Relaxed point defects in Li4GeSe4 (Pnma)

Each is one defect in a periodic cell, named by the atoms that it adds and removes. Nearby atoms may have rearranged, and its site needn't be the most stable one. Unless it was free, the lattice is the bulk crystal's, which may come from another functional.

One Se vacancy (Ge8Li32Se31, charge -2), loosely relaxed in r2SCAN+rVV10:
71
Lattice="0 8.1139 -6.4543 0 8.1139 6.4543 14.7125 0 0" pbc="T T T"
Li 4.979 7.914 -5.519
Li 12.125 8.202 -5.29
Se 2.383 8.065 -4.972
Se 6.022 10.051 -4.751
Se 13.52 10.191 -4.661
Se 6.565 6.098 -4.644
Se 9.744 8.077 -4.634
Ge 1.297 6.134 -4.187
Li 1.323 10.205 -4.045
Li 7.361 8.339 -3.434
Li 7.263 11.81 -3.203
Li 13.384 6.138 -2.474
Ge 13.445 10.177 -2.3
Se 4.864 4.568 -2.1
Li 9.9 3.959 -2.016
Li 9.885 8.143 -2.007
Li 9.882 11.98 -1.936
Se 1.159 6.166 -1.826
Se 8.242 10.016 -1.601
Se 5.045 11.943 -1.565
Se 0.987 2.084 -1.493
Se 0.992 10.179 -1.499
Se 12.406 4.01 -1.44
Se 12.391 8.254 -1.442
Se 12.404 12.109 -1.45
Se 8.825 14.176 -1.393
Se 8.701 6.05 -1.302
Li 2.749 8.065 -1.308
Li 2.656 4.233 -1.226
Li 2.651 12.33 -1.206
Ge 5.802 2.198 -0.941
Ge 5.806 9.668 -0.905
Li 6.305 13.981 -0.869
Li 6.21 5.98 -0.704
Li 0.036 8.136 -0.077
Li 0.031 0.071 0.015
Li 0.021 4.12 -0.041
Li 0.007 12.218 -0.034
Li 8.447 2.013 0.793
Li 8.487 10.103 0.891
Ge 8.776 14.203 0.953
Ge 8.705 6.03 1.052
Li 12.082 4.048 1.169
Li 12.084 8.196 1.163
Li 12.11 12.174 1.176
Se 2.358 4.201 1.409
Se 13.772 6.135 1.422
Se 2.375 8.058 1.355
Se 2.254 12.304 1.372
Se 13.755 14.262 1.441
Se 6.036 10.05 1.555
Se 6.456 6.012 1.847
Se 13.504 10.172 1.803
Li 4.782 12.231 1.836
Se 9.72 12.219 1.838
Se 9.689 4.044 1.884
Se 9.697 8.011 1.882
Ge 1.312 6.137 2.24
Li 4.739 8.034 2.31
Li 4.728 3.96 2.353
Li 1.322 10.171 2.405
Li 7.211 12.036 3.225
Li 7.28 8.241 3.295
Li 13.383 6.13 3.968
Ge 13.44 10.186 4.163
Li 9.917 8.246 4.487
Se 1.165 6.137 4.593
Se 8.293 10.168 4.746
Se 4.987 7.839 4.803
Se 12.417 8.253 5.022
Li 2.612 8.073 5.26

One Ge vacancy (Ge7Li32Se32, charge -4), relaxed in r2SCAN+rVV10:
71
Lattice="0 8.1139 -6.4543 0 8.1139 6.4543 14.7125 0 0" pbc="T T T"
Li 12.203 8.11 -5.479
Se 2.368 7.928 -5.111
Se 9.89 7.884 -4.709
Se 5.858 10.133 -4.742
Li 8.451 10.139 -4.666
Se 13.471 10.133 -4.691
Se 6.533 6.042 -4.617
Ge 1.295 6.038 -4.217
Li 1.305 10.14 -4.226
Li 4.761 7.931 -4.117
Li 13.31 6.103 -2.55
Li 7.081 12.173 -2.407
Li 7.069 8.149 -2.347
Ge 13.364 10.135 -2.344
Li 9.976 8.253 -2.186
Li 9.984 12.044 -2.19
Li 9.714 3.997 -1.958
Se 8.483 10.155 -1.987
Se 1.067 6.106 -1.872
Se 5.026 3.918 -1.651
Se 4.747 12.71 -1.674
Se 12.295 3.964 -1.573
Se 4.746 7.57 -1.639
Se 0.924 10.137 -1.595
Se 0.879 2.031 -1.478
Se 8.225 2.025 -1.372
Se 12.392 8.201 -1.432
Se 12.396 12.07 -1.432
Se 8.721 6.217 -1.344
Li 2.465 8.151 -1.323
Li 2.466 12.127 -1.341
Se 8.734 14.077 -1.346
Li 3.345 5.484 -0.808
Li 6.28 14.486 -0.753
Li 3.365 14.777 -0.793
Li 6.278 5.803 -0.719
Ge 5.929 2.024 -0.649
Li 0.194 4.198 -0.317
Li 14.702 8.198 0.058
Li 14.703 12.075 0.056
Li 8.319 10.149 0.499
Li 5.062 12.164 0.734
Li 5.043 8.102 0.792
Li 12.206 4.043 0.973
Ge 8.76 6.211 1.025
Ge 8.754 14.081 1.023
Li 12.048 8.187 1.186
Li 12.046 12.092 1.191
Se 2.361 4.238 1.344
Se 13.76 6.094 1.385
Se 2.337 8.039 1.388
Se 2.343 12.245 1.381
Se 13.759 14.182 1.382
Se 6.07 10.14 1.461
Se 9.898 4.294 1.74
Se 13.548 10.139 1.746
Se 6.551 6.121 1.869
Se 9.652 8.228 1.858
Se 9.647 12.068 1.86
Ge 1.293 6.13 2.244
Li 4.761 4.227 2.303
Li 1.457 10.146 2.53
Li 7.003 8.565 3.096
Li 6.972 11.747 3.082
Li 13.313 6.051 3.908
Ge 13.417 10.141 4.123
Li 9.729 8.179 4.499
Se 1.072 6.065 4.588
Se 5.013 8.259 4.791
Se 12.305 8.201 4.884
Li 0.189 7.981 6.143

One Ge vacancy (Ge7Li32Se32, charge -3, atomic moments summing to 0.6 μB), relaxed in r2SCAN+rVV10:
71
Lattice="0 8.1139 -6.4543 0 8.1139 6.4543 14.7125 0 0" pbc="T T T"
Li 12.192 8.122 -5.462
Se 2.397 7.925 -5.125
Se 9.858 7.941 -4.672
Li 8.422 10.142 -4.679
Se 13.462 10.138 -4.688
Se 6.519 6.101 -4.61
Ge 1.298 6.045 -4.223
Li 1.292 10.139 -4.247
Li 4.727 7.992 -4.065
Li 13.321 6.121 -2.551
Li 7.091 12.263 -2.464
Li 7.087 8.039 -2.427
Ge 13.359 10.14 -2.343
Li 9.934 8.303 -2.107
Li 9.937 11.988 -2.109
Li 9.786 3.995 -1.932
Se 1.087 6.11 -1.879
Se 8.303 10.15 -1.866
Se 5.044 3.898 -1.816
Se 12.321 3.975 -1.562
Se 4.782 7.61 -1.577
Se 0.923 10.139 -1.602
Se 4.784 12.674 -1.588
Se 0.896 2.025 -1.473
Se 8.232 2.032 -1.493
Se 12.37 8.21 -1.432
Se 12.373 12.071 -1.432
Se 8.736 6.183 -1.336
Li 2.468 8.155 -1.332
Li 2.468 12.127 -1.341
Se 8.743 14.106 -1.335
Li 3.361 14.825 -0.856
Ge 5.95 2.027 -0.765
Li 3.36 5.463 -0.849
Li 6.276 5.77 -0.761
Li 6.281 14.511 -0.771
Li 0.194 4.194 -0.326
Li 14.688 8.21 0.046
Li 14.69 12.072 0.043
Li 8.453 10.143 0.627
Li 4.943 7.993 0.893
Li 4.945 12.282 0.882
Li 12.198 4.044 0.992
Ge 8.746 6.143 1.025
Ge 8.743 14.143 1.026
Li 12.059 8.17 1.2
Li 12.057 12.111 1.199
Se 2.388 4.24 1.329
Se 13.767 6.093 1.376
Se 2.316 8.05 1.382
Se 2.317 12.229 1.379
Se 13.77 14.192 1.373
Se 6.012 10.137 1.46
Se 5.865 2.024 1.593
Se 9.862 4.231 1.779
Se 13.52 10.141 1.754
Se 6.527 6.059 1.856
Se 9.642 8.159 1.875
Se 9.64 12.13 1.877
Ge 1.294 6.122 2.234
Li 4.722 4.167 2.378
Li 1.416 10.143 2.53
Li 7.157 8.443 3.064
Li 7.141 11.84 3.063
Li 13.319 6.046 3.907
Ge 13.429 10.14 4.135
Li 9.787 8.183 4.526
Se 1.086 6.06 4.578
Se 5.049 8.275 4.623
Se 12.318 8.196 4.894
Li 0.191 7.976 6.137

One interstitial Se atom (Ge8Li32Se33, charge -2), relaxed in r2SCAN+rVV10:
73
Lattice="0 8.1139 -6.4543 0 8.1139 6.4543 14.7125 0 0" pbc="T T T"
Li 12.17 8.193 -5.208
Se 2.316 8.006 -5.02
Se 6.43 6.087 -4.658
Se 9.701 8.033 -4.556
Li 4.747 8.097 -4.383
Ge 1.278 6.083 -4.13
Li 1.328 10.175 -4.081
Li 7.323 4.093 -3.074
Li 7.325 8.08 -3.072
Li 7.354 12.217 -3.134
Ge 13.499 10.342 -2.399
Li 13.312 6.084 -2.279
Li 9.957 4.413 -1.931
Li 9.955 7.768 -1.926
Li 9.985 12.135 -1.938
Se 4.925 3.924 -1.783
Se 1.219 6.084 -1.789
Se 4.928 8.251 -1.78
Se 5.067 12.11 -1.728
Se 8.274 2.1 -1.632
Se 12.443 3.709 -1.574
Se 12.443 8.461 -1.576
Se 8.276 10.078 -1.633
Se 1.045 10.237 -1.552
Se 8.015 6.087 -1.421
Se 12.473 12.248 -1.446
Se 8.667 14.2 -1.321
Li 2.521 4.018 -1.194
Li 2.522 8.15 -1.196
Li 2.645 12.201 -1.178
Ge 6.017 2.043 -0.869
Ge 6.02 10.133 -0.868
Li 6.155 14.203 -0.759
Li 5.713 6.089 -0.549
Se 11.133 6.086 -0.314
Li 0.035 12.241 -0.059
Li 0.032 16.156 -0.055
Li 14.665 3.93 0.012
Li 14.666 8.24 0.01
Ge 8.906 6.089 0.837
Li 8.543 2.011 0.914
Li 8.549 10.166 0.911
Li 11.933 4.09 1.033
Li 11.938 8.075 1.042
Ge 8.704 14.2 1.026
Li 12.172 12.089 1.239
Se 2.428 4.131 1.389
Se 13.891 6.086 1.372
Se 2.43 8.038 1.386
Se 2.314 12.274 1.431
Se 6.017 2.031 1.482
Se 6.022 10.149 1.484
Se 13.75 14.199 1.536
Se 13.53 2.171 1.685
Se 13.532 9.998 1.688
Se 6.456 6.089 1.873
Se 9.707 12.258 1.9
Se 9.537 4.047 1.981
Se 9.538 8.13 1.98
Li 4.819 4.158 2.11
Li 4.819 8.022 2.11
Li 4.745 12.193 2.069
Ge 1.383 6.086 2.22
Li 1.329 10.109 2.375
Li 7.352 8.083 3.315
Li 13.543 6.085 3.892
Ge 13.498 9.937 4.057
Li 9.98 8.156 4.52
Se 1.339 6.085 4.602
Se 5.066 8.178 4.726
Se 1.044 10.043 4.904
Se 12.469 8.034 5.012
Li 2.645 8.08 5.283

One interstitial Se atom (Ge8Li32Se33, charge -1, atomic moments summing to 0.7 μB), loosely relaxed in r2SCAN+rVV10:
73
Lattice="0 8.1139 -6.4543 0 8.1139 6.4543 14.7125 0 0" pbc="T T T"
Li 12.196 8.194 -5.139
Se 2.319 8.008 -5.035
Se 6.446 6.085 -4.58
Se 9.699 8.035 -4.551
Li 4.742 8.101 -4.38
Ge 1.278 6.084 -4.148
Li 1.307 10.181 -4.132
Li 7.342 4.019 -3.145
Li 7.342 8.149 -3.139
Li 7.357 12.162 -3.058
Li 13.295 6.085 -2.364
Ge 13.524 10.385 -2.431
Li 9.982 4.194 -1.947
Li 9.979 7.979 -1.946
Li 10.006 12.158 -1.881
Se 1.212 6.086 -1.809
Se 12.472 3.689 -1.662
Se 5.003 3.961 -1.748
Se 5.005 8.21 -1.746
Se 12.47 8.483 -1.665
Se 5.065 12.09 -1.663
Se 8.302 2.078 -1.605
Se 8.302 10.098 -1.606
Se 1.062 10.244 -1.591
Se 12.484 12.249 -1.428
Li 2.545 4.029 -1.258
Li 2.546 8.142 -1.256
Se 8.643 14.2 -1.3
Se 8.206 6.084 -1.249
Li 2.621 12.218 -1.19
Ge 6.042 2.057 -0.825
Ge 6.042 10.117 -0.825
Li 6.138 14.201 -0.687
Se 11.055 6.087 -0.609
Li 5.715 6.087 -0.476
Li 14.673 3.936 -0.062
Li 14.671 8.237 -0.062
Li 0.029 12.223 -0.063
Li 8.582 2.033 0.94
Li 11.927 4.147 0.921
Li 11.924 8.026 0.923
Li 8.583 10.142 0.938
Ge 8.694 14.202 1.047
Ge 8.616 6.087 1.104
Se 2.398 4.146 1.339
Se 13.837 6.087 1.314
Se 2.401 8.025 1.34
Li 12.199 12.092 1.31
Se 2.317 12.275 1.417
Se 6.06 2.041 1.532
Se 6.061 10.136 1.532
Se 13.765 14.202 1.488
Se 13.508 2.217 1.655
Se 13.509 9.955 1.658
Se 9.703 12.255 1.902
Se 9.576 4.107 1.997
Se 6.346 6.086 1.986
Se 9.573 8.07 1.996
Li 4.74 12.187 2.074
Li 4.739 4.061 2.208
Ge 1.342 6.086 2.17
Li 4.741 8.114 2.209
Li 1.306 10.106 2.322
Li 7.357 8.126 3.397
Li 13.488 6.087 3.852
Ge 13.523 9.898 4.026
Se 1.302 6.086 4.539
Li 10.004 8.13 4.573
Se 5.067 8.195 4.793
Se 1.062 10.038 4.863
Se 12.481 8.037 5.029
Li 2.622 8.066 5.267
Li 0.026 8.068 6.398

One interstitial Se atom (Ge8Li32Se33, charge -3, atomic moments summing to 0.6 μB), loosely relaxed in r2SCAN+rVV10:
73
Lattice="0 8.1139 -6.4543 0 8.1139 6.4543 14.7125 0 0" pbc="T T T"
Li 12.155 8.211 -5.206
Se 2.317 8.002 -5.015
Se 6.382 6.086 -4.766
Se 9.689 8.035 -4.578
Li 4.757 8.094 -4.369
Ge 1.27 6.084 -4.122
Li 1.328 10.17 -4.079
Li 7.381 12.204 -3.177
Li 7.32 4.141 -3.085
Li 7.32 8.03 -3.082
Ge 13.502 10.345 -2.397
Li 13.281 6.085 -2.257
Li 9.933 4.409 -1.927
Li 9.929 7.769 -1.923
Li 9.995 12.098 -1.924
Se 4.916 3.957 -1.772
Se 1.203 6.085 -1.782
Se 4.919 8.216 -1.769
Se 5.066 12.087 -1.729
Se 8.252 2.11 -1.631
Se 12.448 3.712 -1.574
Se 8.044 6.086 -1.554
Se 12.445 8.459 -1.576
Se 8.253 10.068 -1.637
Se 1.058 10.239 -1.554
Se 12.495 12.256 -1.428
Se 8.701 14.2 -1.346
Li 2.523 4.029 -1.183
Li 2.525 8.14 -1.183
Li 2.656 12.209 -1.173
Ge 6.007 2.068 -0.863
Ge 6.011 10.107 -0.861
Li 6.181 14.202 -0.849
Li 5.816 6.088 -0.543
Se 11.172 6.085 -0.328
Li 0.038 12.246 -0.06
Li 0.035 16.154 -0.055
Li 14.654 3.925 0.008
Li 14.654 8.244 0.005
Li 8.541 2.018 0.927
Ge 8.915 6.088 0.878
Li 8.546 10.161 0.922
Li 11.917 4.083 1.043
Li 11.918 8.084 1.048
Ge 8.69 14.203 1.005
Li 12.159 12.072 1.243
Se 2.406 4.124 1.389
Se 13.874 6.086 1.363
Se 2.408 8.045 1.388
Se 2.315 12.28 1.437
Se 5.996 2.046 1.49
Se 6.001 10.133 1.493
Se 13.744 14.2 1.547
Se 13.549 2.17 1.683
Se 13.551 9.999 1.685
Se 6.355 6.087 1.92
Se 9.694 12.258 1.875
Se 9.625 8.245 2.049
Se 9.627 3.932 2.054
Li 4.787 4.163 2.136
Li 4.789 8.014 2.132
Li 4.755 12.195 2.082
Ge 1.368 6.085 2.221
Li 1.329 10.115 2.376
Li 7.379 8.091 3.271
Li 13.539 6.086 3.886
Ge 13.501 9.937 4.06
Li 9.99 8.191 4.527
Se 1.334 6.086 4.612
Se 5.066 8.2 4.725
Se 1.058 10.04 4.901
Se 12.489 8.029 5.028
Li 2.657 8.074 5.286

One interstitial Ge atom (Ge9Li32Se32, charge +4), relaxed in r2SCAN+rVV10:
73
Lattice="0 8.1139 -6.4543 0 8.1139 6.4543 14.7125 0 0" pbc="T T T"
Li 4.95 7.918 -5.591
Li 11.992 8.135 -5.261
Se 2.324 8.223 -4.804
Se 6.439 6.124 -4.699
Se 9.635 8.084 -4.57
Se 13.477 10.138 -4.447
Ge 1.094 6.224 -4.021
Li 7.21 8.235 -3.314
Li 3.982 10.135 -3.259
Li 7.212 12.044 -3.313
Li 7.38 4.134 -3.177
Li 13.145 6.135 -2.481
Li 2.527 4.006 -2.116
Li 9.859 4.033 -2.037
Li 9.835 8.193 -1.95
Ge 13.51 10.141 -1.953
Li 9.838 12.086 -1.951
Se 4.953 8.251 -1.778
Se 4.952 12.025 -1.784
Se 4.995 4.036 -1.71
Se 1.166 6.158 -1.692
Se 8.178 10.142 -1.7
Se 12.27 3.992 -1.36
Se 8.681 6.08 -1.379
Se 8.683 14.197 -1.379
Se 12.349 8.228 -1.33
Se 12.35 12.055 -1.329
Se 0.853 2.015 -1.247
Se 1.032 10.141 -1.202
Ge 6.015 2.026 -0.984
Li 6.217 6.252 -0.861
Li 2.664 8.026 -0.935
Li 2.665 12.258 -0.936
Li 6.219 14.025 -0.865
Ge 5.988 10.14 -0.797
Li 14.537 4.481 -0.403
Li 14.628 7.917 -0.062
Li 14.63 12.365 -0.058
Li 8.612 2.026 0.783
Li 4.944 4.246 0.867
Li 8.551 10.142 0.863
Ge 8.703 6.048 0.967
Ge 8.704 14.233 0.967
Ge 0.971 2.025 1.197
Li 11.998 4.035 1.201
Li 12.027 8.22 1.269
Li 12.031 12.071 1.268
Se 5.983 2.027 1.401
Se 13.669 6.019 1.491
Li 1.25 10.14 1.503
Se 5.993 10.142 1.547
Se 13.677 14.277 1.487
Se 2.308 3.959 1.627
Se 2.358 7.761 1.653
Se 2.357 12.521 1.651
Se 6.438 6.038 1.757
Se 9.64 8.026 1.842
Se 9.646 12.258 1.845
Se 9.638 4.085 1.885
Li 4.87 7.985 2.048
Se 13.533 10.144 1.973
Li 4.868 12.294 2.054
Ge 1.087 5.95 2.436
Li 7.376 8.035 3.274
Li 13.139 6.033 3.976
Li 2.533 8.153 4.341
Ge 13.196 10.143 4.267
Li 9.851 8.135 4.412
Se 5.001 8.127 4.741
Se 8.234 10.143 4.703
Se 1.161 6.011 4.764
Se 12.258 8.182 5.088
Li 14.526 7.693 6.035

One interstitial Ge atom (Ge9Li32Se32, charge +2), relaxed in r2SCAN+rVV10:
73
Lattice="0 8.1139 -6.4543 0 8.1139 6.4543 14.7125 0 0" pbc="T T T"
Li 14.658 8.185 -6.349
Se 2.332 8.031 -5.061
Se 6.518 6.105 -4.762
Se 9.753 8.044 -4.732
Se 13.401 10.114 -4.686
Li 4.793 8.072 -4.462
Ge 1.348 6.08 -4.192
Li 12.19 7.834 -4.118
Li 1.431 10.144 -4.014
Li 7.351 12.168 -3.216
Li 7.449 7.992 -3.136
Li 13.566 5.971 -2.372
Li 9.986 4.082 -2.296
Ge 13.424 10.12 -2.272
Se 5.103 3.972 -1.897
Se 5.055 12.059 -1.852
Se 1.301 6.057 -1.834
Se 5.078 8.147 -1.849
Se 8.285 10.102 -1.811
Li 9.878 12.074 -1.764
Se 8.622 14.208 -1.555
Se 0.917 2.017 -1.497
Se 8.679 6.037 -1.503
Se 12.387 8.145 -1.522
Se 0.943 10.13 -1.529
Se 12.401 12.112 -1.546
Se 12.356 3.894 -1.448
Li 2.661 4.036 -1.249
Li 2.674 8.057 -1.226
Li 2.664 12.202 -1.202
Li 9.858 8.231 -1.136
Ge 6.07 2.02 -1.004
Ge 6.035 10.107 -0.978
Li 6.1 14.195 -0.857
Li 6.129 6.049 -0.833
Li 0.094 8.04 -0.075
Li 14.703 4.035 0.032
Li 0.096 12.21 -0.047
Ge 11.142 1.943 0.139
Ge 8.695 6.003 0.848
Li 8.527 10.191 0.776
Ge 8.719 14.231 0.792
Li 8.437 2.008 0.911
Li 12.167 12.195 1.105
Li 12.2 8.072 1.167
Se 6.018 2.027 1.346
Se 2.318 4.13 1.368
Se 2.342 8.021 1.371
Se 6.075 10.129 1.378
Se 2.347 12.253 1.387
Se 13.795 6.085 1.483
Se 13.787 14.193 1.471
Se 9.725 8.02 1.586
Se 9.735 12.259 1.612
Se 6.489 6.047 1.713
Se 13.508 10.148 1.69
Se 9.733 4.089 1.789
Li 4.802 12.204 1.939
Li 4.756 4.072 1.985
Li 4.772 8.079 1.959
Li 12.224 4.282 2.258
Ge 1.36 6.082 2.266
Li 1.346 10.134 2.398
Li 7.332 8.141 3.124
Li 7.375 12.194 3.173
Ge 13.466 10.154 4.019
Li 13.59 6.165 4.086
Li 9.945 8.061 4.153
Se 1.322 6.097 4.621
Se 5.081 8.189 4.569
Se 8.404 10.134 4.721
Se 12.344 8.268 4.977
Li 2.643 8.128 5.24

One interstitial Ge atom (Ge9Li32Se32, charge +3, atomic moments summing to 0.7 μB), relaxed in r2SCAN+rVV10:
73
Lattice="0 8.1139 -6.4543 0 8.1139 6.4543 14.7125 0 0" pbc="T T T"
Li 14.709 8.141 -6.347
Se 2.325 8.003 -5.064
Se 6.558 6.134 -4.757
Se 9.793 8.108 -4.765
Se 13.371 10.114 -4.703
Li 4.781 8.084 -4.464
Ge 1.344 6.054 -4.18
Li 12.215 7.816 -4.096
Li 1.511 10.137 -4.001
Li 7.324 12.141 -3.212
Li 7.4 8.028 -3.125
Li 9.968 4.076 -2.335
Li 13.554 5.966 -2.342
Ge 13.392 10.117 -2.257
Se 5.111 3.976 -1.913
Se 5.052 12.07 -1.851
Se 1.284 6.041 -1.823
Se 5.067 8.152 -1.844
Se 8.279 10.108 -1.818
Li 9.872 12.06 -1.693
Se 8.626 14.228 -1.585
Se 0.905 2.014 -1.468
Se 8.67 6.035 -1.539
Se 12.372 8.136 -1.515
Se 0.916 10.125 -1.547
Se 12.389 12.115 -1.535
Se 12.289 3.821 -1.37
Li 2.667 4.035 -1.255
Li 2.662 8.046 -1.222
Li 9.852 8.238 -1.153
Li 2.657 12.202 -1.208
Ge 6.073 2.028 -1.021
Ge 6.025 10.116 -0.978
Li 6.092 14.204 -0.859
Li 6.115 6.049 -0.832
Li 0.095 8.031 -0.076
Li 0.1 12.212 -0.051
Li 0.007 4.036 0.06
Ge 11.195 1.956 0.208
Ge 8.714 5.996 0.807
Li 8.54 10.196 0.769
Ge 8.729 14.254 0.754
Li 8.428 2.023 0.869
Li 12.178 12.188 1.1
Li 12.203 8.071 1.156
Se 6.022 2.031 1.33
Se 2.315 4.145 1.371
Se 2.332 8.031 1.373
Se 6.091 10.138 1.376
Se 2.335 12.233 1.387
Se 13.788 6.093 1.502
Se 13.778 14.173 1.496
Se 9.737 8.004 1.563
Se 9.75 12.295 1.588
Se 9.778 4.048 1.747
Se 6.535 6.03 1.72
Se 13.494 10.141 1.719
Li 4.766 8.083 1.939
Li 4.786 12.205 1.929
Li 4.748 4.071 1.981
Li 12.246 4.303 2.302
Ge 1.356 6.095 2.274
Li 1.346 10.129 2.416
Li 7.337 8.156 3.096
Li 7.374 12.174 3.13
Ge 13.473 10.136 4.036
Li 13.582 6.155 4.114
Li 9.942 8.081 4.106
Se 1.309 6.105 4.629
Se 5.098 8.196 4.55
Se 8.419 10.139 4.705
Se 12.288 8.309 5.049
Li 2.661 8.12 5.224

One interstitial Ge atom (Ge9Li32Se32, charge +1, atomic moments summing to 0.6 μB), relaxed in r2SCAN+rVV10:
73
Lattice="0 8.1139 -6.4543 0 8.1139 6.4543 14.7125 0 0" pbc="T T T"
Li 14.623 8.232 -6.346
Se 2.312 8.08 -5.046
Se 6.491 6.11 -4.764
Se 13.281 10.109 -4.821
Se 9.748 8.035 -4.729
Li 4.792 8.113 -4.47
Ge 1.349 6.116 -4.172
Li 12.182 7.873 -4.046
Li 1.348 10.133 -3.923
Li 7.478 8.003 -3.158
Li 9.957 4.077 -2.286
Li 13.598 6.002 -2.35
Ge 13.489 10.119 -2.212
Se 5.049 3.979 -1.892
Se 5.095 8.157 -1.86
Se 5.078 12.072 -1.861
Se 1.332 6.08 -1.817
Se 8.307 10.113 -1.804
Li 9.91 12.113 -1.767
Se 0.929 2.011 -1.553
Se 12.367 3.907 -1.552
Se 8.646 6.035 -1.496
Se 12.4 12.179 -1.472
Se 8.604 14.222 -1.541
Se 12.396 8.071 -1.445
Se 1.102 10.125 -1.404
Li 2.614 4.026 -1.221
Li 2.691 8.097 -1.204
Li 9.892 8.204 -1.168
Li 2.684 12.152 -1.187
Ge 6.047 2.029 -1.029
Ge 6.053 10.117 -0.99
Li 6.096 14.21 -0.856
Li 6.113 6.047 -0.838
Li 0.094 8.035 -0.076
Li 0.095 12.209 -0.055
Ge 11.293 1.971 0.05
Li 14.632 3.938 0.073
Li 8.54 2.01 0.795
Li 8.527 10.189 0.773
Ge 8.709 14.241 0.811
Ge 8.685 6.009 0.858
Li 12.159 12.226 1.111
Li 12.193 8.036 1.166
Se 6.085 2.03 1.322
Se 2.299 4.066 1.393
Se 2.342 7.968 1.391
Se 6.066 10.134 1.368
Se 2.345 12.292 1.404
Se 13.801 6.042 1.507
Se 13.792 14.224 1.497
Se 9.701 8.031 1.592
Se 13.512 10.143 1.629
Se 9.708 12.259 1.624
Se 6.467 6.048 1.71
Se 9.739 4.109 1.783
Li 4.754 4.033 1.98
Li 4.76 8.084 1.967
Li 4.784 12.205 1.951
Ge 1.358 6.033 2.284
Li 1.352 10.128 2.338
Li 12.228 4.249 2.354
Li 7.312 8.14 3.127
Li 7.378 4.061 3.226
Li 7.349 12.183 3.153
Ge 13.481 10.146 3.952
Li 13.614 6.132 4.116
Li 9.923 8.082 4.161
Se 1.349 6.063 4.639
Se 5.039 8.191 4.573
Se 8.328 10.14 4.637
Se 12.352 8.248 4.866
Li 2.612 8.12 5.257

Se in place of one Li atom (Ge8Li31Se33, charge +3), loosely relaxed in r2SCAN+rVV10:
72
Lattice="0 8.1139 -6.4543 0 8.1139 6.4543 14.7125 0 0" pbc="T T T"
Li 14.633 8.183 -6.273
Li 12.033 7.952 -5.269
Se 2.34 7.955 -5.039
Se 6.426 6.313 -4.566
Se 9.68 8.261 -4.581
Se 13.406 9.955 -4.619
Li 4.766 8.302 -4.386
Ge 1.269 6.055 -4.254
Li 1.182 9.958 -3.936
Li 7.364 8.371 -3.225
Li 7.457 4.373 -3.034
Li 13.48 5.838 -2.508
Ge 13.243 9.884 -2.269
Li 10.016 4.262 -1.967
Li 9.855 12.394 -2.043
Se 1.351 5.793 -1.949
Li 9.942 8.321 -1.945
Se 4.902 8.522 -1.792
Se 8.161 10.422 -1.759
Se 5.031 4.188 -1.675
Se 5.107 12.511 -1.673
Se 12.457 3.769 -1.444
Se 8.609 6.289 -1.393
Se 12.371 7.88 -1.425
Se 0.772 9.912 -1.427
Se 12.245 11.82 -1.37
Li 2.519 7.932 -1.277
Se 8.555 14.395 -1.323
Li 2.616 3.739 -1.235
Se 2.82 12.05 -1.163
Ge 6.113 2.195 -0.951
Li 6.128 6.444 -0.825
Ge 6.014 10.327 -0.828
Li 6.146 14.666 -0.594
Li 14.71 3.729 0.031
Li 14.616 7.95 0.147
Li 14.454 11.832 0.078
Li 8.693 2.182 0.734
Li 8.582 10.376 0.87
Li 4.868 4.349 0.994
Ge 8.681 6.267 0.952
Ge 8.68 14.423 1.027
Li 12.076 3.836 1.113
Li 12.014 7.966 1.175
Li 11.987 11.939 1.258
Se 6.108 2.179 1.405
Se 2.402 7.747 1.35
Se 2.459 12.153 1.36
Se 13.808 14.014 1.36
Se 2.419 3.797 1.456
Se 13.863 5.846 1.54
Se 6.036 10.328 1.483
Se 9.731 4.323 1.796
Se 6.434 6.205 1.786
Se 9.641 8.223 1.826
Se 13.462 9.938 1.782
Se 9.655 12.466 1.889
Li 4.814 8.205 2.024
Ge 1.427 5.776 2.109
Li 4.902 12.426 2.175
Li 1.255 9.807 2.333
Li 7.391 3.995 2.793
Li 7.409 8.169 3.353
Li 13.172 5.777 3.972
Ge 13.408 9.921 4.136
Li 9.993 8.236 4.462
Se 1.489 5.839 4.639
Se 5.029 8.417 4.619
Se 8.318 10.323 4.664
Se 0.979 9.884 4.872
Se 12.451 7.973 5.021
Li 2.702 8.034 5.35

Se in place of one Li atom (Ge8Li31Se33, charge -1), loosely relaxed in r2SCAN+rVV10:
72
Lattice="0 8.1139 -6.4543 0 8.1139 6.4543 14.7125 0 0" pbc="T T T"
Li 12.126 8.188 -5.257
Se 2.351 8.101 -5.016
Se 6.542 6.071 -4.607
Li 4.834 7.986 -4.571
Se 9.711 8.065 -4.632
Se 13.484 10.196 -4.628
Ge 1.335 6.154 -4.161
Li 1.295 10.23 -4.011
Li 7.359 8.154 -3.328
Li 7.212 12.699 -2.581
Li 13.456 6.167 -2.437
Ge 13.396 10.193 -2.267
Li 9.968 4.051 -2.079
Se 4.324 10.932 -2.072
Li 10.002 12.176 -2.067
Li 9.903 8.211 -2.021
Se 5.057 3.829 -1.879
Se 1.259 6.172 -1.802
Se 5.125 7.69 -1.766
Se 8.127 10.215 -1.776
Se 4.886 13.195 -1.596
Se 0.999 2.099 -1.455
Se 12.426 4.038 -1.466
Se 0.917 10.222 -1.478
Se 8.741 6.092 -1.366
Se 12.359 8.251 -1.43
Se 12.384 12.124 -1.386
Se 8.865 14.273 -1.417
Li 2.679 4.163 -1.19
Li 2.688 8.175 -1.196
Li 2.517 12.466 -1.056
Ge 6.069 1.964 -0.916
Ge 5.976 9.695 -0.914
Li 6.253 5.737 -0.746
Li 0.059 4.162 -0.052
Li 0.03 0.083 0.01
Li 0.036 8.168 -0.031
Li 14.698 12.168 0.09
Li 8.621 2.092 0.845
Li 8.507 10.171 0.807
Li 4.918 12.526 0.912
Ge 8.694 14.237 0.917
Ge 8.782 6.084 0.982
Li 12.17 4.089 1.125
Li 12.123 8.196 1.173
Li 12.111 12.195 1.23
Se 6.099 2.01 1.423
Se 2.347 4.23 1.44
Se 13.782 6.152 1.428
Se 2.37 8.089 1.442
Se 5.93 10.168 1.362
Se 2.371 12.317 1.489
Se 13.796 14.258 1.474
Se 9.803 4.147 1.83
Se 6.54 6.066 1.791
Se 9.696 8.101 1.811
Se 13.526 10.188 1.814
Se 9.674 12.248 1.774
Li 4.825 4.12 2.07
Li 4.803 8.061 2.176
Ge 1.304 6.168 2.294
Li 1.347 10.192 2.459
Li 7.293 12.106 3.185
Li 7.438 7.935 3.481
Li 13.335 6.13 3.975
Ge 13.472 10.209 4.172
Li 10.032 8.252 4.41
Se 1.08 6.212 4.636
Se 5.126 8.103 4.731
Se 8.333 10.153 4.724
Se 12.427 8.29 5.038
Li 2.665 8.084 5.252
